Relaxed crystal structures

Ag2CuAsS4 (I-4), relaxed in r2SCAN:
{"group": "I-4", "cell": {"a": 5.696, "c": 10.343}, "sites": [["Ag", "2a", 0, 0, 0], ["Ag", "2c", 0, 0.5, 0.25], ["Cu", "2b", 0, 0, 0.5], ["As", "2d", 0, 0.5, 0.75], ["S", "8g", 0.2045, 0.7426, 0.6251]]}

Ag2CuAsS4 (Pmn21), relaxed in r2SCAN:
{"group": "Pmn2_1", "cell": {"a": 7.388, "b": 7.011, "c": 6.456}, "sites": [["Ag", "4b", 0.2346, 0.3233, 0.01], ["Cu", "2a", 0, 0.1509, 0.48], ["As", "2a", 0, 0.832, -0.0056], ["S", "2a", 0, 0.8535, 0.3346], ["S", "2a", 0, 0.1103, 0.8367], ["S", "4b", 0.2519, 0.3283, 0.3991]]}

AgCuMgSiS4 (Pc), relaxed in r2SCAN:
{"group": "Pn", "cell": {"a": 7.622, "b": 6.639, "c": 6.349, "beta": 89.71}, "sites": [["Ag", "2a", 0.2479, 0.1722, 0], ["Cu", "2a", 0.757, 0.1827, -0.0085], ["Mg", "2a", 0.0047, 0.3494, 0.4793], ["Si", "2a", 0.0031, 0.6758, 0.9827], ["S", "2a", -0.0128, 0.3742, 0.8674], ["S", "2a", 0.0186, 0.682, 0.3186], ["S", "2a", 0.2321, 0.8148, 0.8508], ["S", "2a", 0.7752, 0.846, 0.8929]]}
